Relaxed structures: Li(110) on Mo2C(101) (ζ-Fe2N structure)

The metal film is strained to fit the substrate, and the learned potential PET-MAD placed it. DFT then relaxed the substrate's upper half and the film's two nearest planes, with the rest of the film rigid.

The strained film alone (40 Li atoms), relaxed in r2SCAN+rVV10:
40
Lattice="0 6.0399 0 -14.0395 0 0 0 0 29.2564" pbc="T T F"
Li -2.989 4.023 16.31
Li -0.188 2.953 16.45
Li -0.14 5.947 16.361
Li -8.673 0.02 16.469
Li -2.929 1.015 16.451
Li -5.891 1.416 16.451
Li -11.451 1.638 16.457
Li -8.624 3.036 16.467
Li -5.889 4.447 16.452
Li -11.413 4.65 16.451
Li -4.268 0.102 18.739
Li -1.438 1.658 18.781
Li -7.14 2.368 18.845
Li -12.652 2.993 18.844
Li -4.306 3.122 18.761
Li -9.875 4.198 18.845
Li -1.437 4.679 18.765
Li -12.681 6.004 18.836
Li -9.902 1.179 18.851
Li -7.114 5.391 18.85
Li -0.169 0.595 21.273
Li -5.785 1.199 21.273
Li -11.401 1.803 21.273
Li -2.977 2.407 21.273
Li -8.593 3.011 21.273
Li -0.169 3.615 21.273
Li -5.785 4.219 21.273
Li -11.401 4.823 21.273
Li -2.977 5.427 21.273
Li -8.593 6.031 21.273
Li -4.381 0.294 23.73
Li -9.997 0.898 23.73
Li -1.573 1.501 23.73
Li -7.189 2.105 23.73
Li -12.805 2.709 23.73
Li -4.381 3.313 23.73
Li -9.997 3.917 23.73
Li -1.573 4.521 23.73
Li -7.189 5.125 23.73
Li -12.805 5.729 23.73

The substrate's slab alone (24 C and 48 Mo atoms), relaxed in r2SCAN+rVV10:
72
Lattice="0 6.0399 0 -14.0395 0 0 0 0 29.2564" pbc="T T F"
C -11.748 2.273 5.515
C -4.729 2.273 5.515
Mo -13.114 3.778 5.5
Mo -6.095 3.778 5.5
C -11.745 5.299 5.513
C -4.725 5.299 5.513
C -8.303 0.702 5.688
C -1.283 0.702 5.688
Mo -13.255 0.759 5.655
Mo -6.236 0.759 5.655
Mo -10.371 0.756 6.053
Mo -3.352 0.756 6.053
Mo -10.419 3.776 6.266
Mo -3.399 3.776 6.266
Mo -8.244 2.311 7.119
Mo -1.224 2.311 7.119
Mo -8.212 5.34 7.238
Mo -1.192 5.34 7.238
C -13.79 3.784 7.381
C -6.771 3.784 7.381
Mo -12.329 2.242 7.677
Mo -5.309 2.242 7.677
Mo -12.323 5.309 7.677
Mo -5.303 5.309 7.677
Mo -10.096 0.716 8.804
Mo -3.076 0.716 8.804
Mo -10.127 3.813 8.815
Mo -3.107 3.813 8.815
C -12.168 0.739 9.147
C -5.149 0.739 9.147
C -8.659 2.281 9.147
C -1.639 2.281 9.147
Mo -7.227 0.736 9.407
Mo -0.207 0.736 9.407
Mo -7.194 3.756 9.443
Mo -0.174 3.756 9.443
Mo -12.048 2.297 10.595
Mo -5.028 2.297 10.595
Mo -11.993 5.329 10.619
Mo -4.974 5.329 10.619
C -10.594 3.776 10.936
C -3.574 3.776 10.936
C -7.062 5.282 10.872
C -0.042 5.282 10.872
Mo -9.135 5.294 11.14
Mo -2.115 5.294 11.14
Mo -9.164 2.252 11.163
Mo -2.144 2.252 11.163
Mo -13.944 0.692 12.394
Mo -6.925 0.692 12.394
Mo -13.979 3.797 12.398
Mo -6.96 3.797 12.398
C -8.999 0.715 12.646
C -1.979 0.715 12.646
C -12.528 2.264 12.639
C -5.508 2.264 12.639
Mo -11.059 0.737 12.88
Mo -4.039 0.737 12.88
Mo -11.03 3.712 12.981
Mo -4.011 3.712 12.981
Mo -8.764 2.446 13.834
Mo -1.744 2.446 13.834
Mo -8.945 5.199 14.031
Mo -1.925 5.199 14.031
Mo -12.95 5.332 14.387
C -10.928 5.324 14.413
Mo -5.931 5.332 14.387
C -3.908 5.324 14.413
Mo -13.183 2.263 14.516
Mo -6.163 2.263 14.516
C -7.424 3.877 14.704
C -0.405 3.877 14.704

The strained film alone (40 Li atoms), relaxed in r2SCAN+rVV10:
40
Lattice="0 6.0399 0 -14.0395 0 0 0 0 29.2564" pbc="T T F"
Li -9.007 0.081 16.993
Li -0.583 0.685 16.993
Li -6.199 1.289 16.993
Li -11.815 1.893 16.993
Li -3.391 2.497 16.993
Li -9.007 3.101 16.993
Li -0.583 3.705 16.993
Li -6.199 4.309 16.993
Li -11.815 4.913 16.993
Li -3.391 5.517 16.993
Li -4.794 0.382 19.44
Li -10.41 0.986 19.44
Li -1.986 1.59 19.44
Li -7.602 2.194 19.44
Li -13.218 2.798 19.44
Li -4.794 3.402 19.44
Li -10.41 4.006 19.44
Li -1.986 4.61 19.44
Li -7.602 5.214 19.44
Li -13.218 5.818 19.44
Li -9.006 0.08 21.9
Li -0.582 0.684 21.9
Li -6.198 1.288 21.9
Li -11.814 1.892 21.9
Li -3.39 2.496 21.9
Li -9.006 3.1 21.9
Li -0.582 3.704 21.9
Li -6.198 4.308 21.9
Li -11.814 4.912 21.9
Li -3.39 5.516 21.9
Li -4.794 0.382 24.357
Li -10.41 0.986 24.357
Li -1.986 1.59 24.357
Li -7.602 2.194 24.357
Li -13.218 2.798 24.357
Li -4.794 3.402 24.357
Li -10.41 4.006 24.357
Li -1.986 4.61 24.357
Li -7.602 5.213 24.357
Li -13.218 5.817 24.357
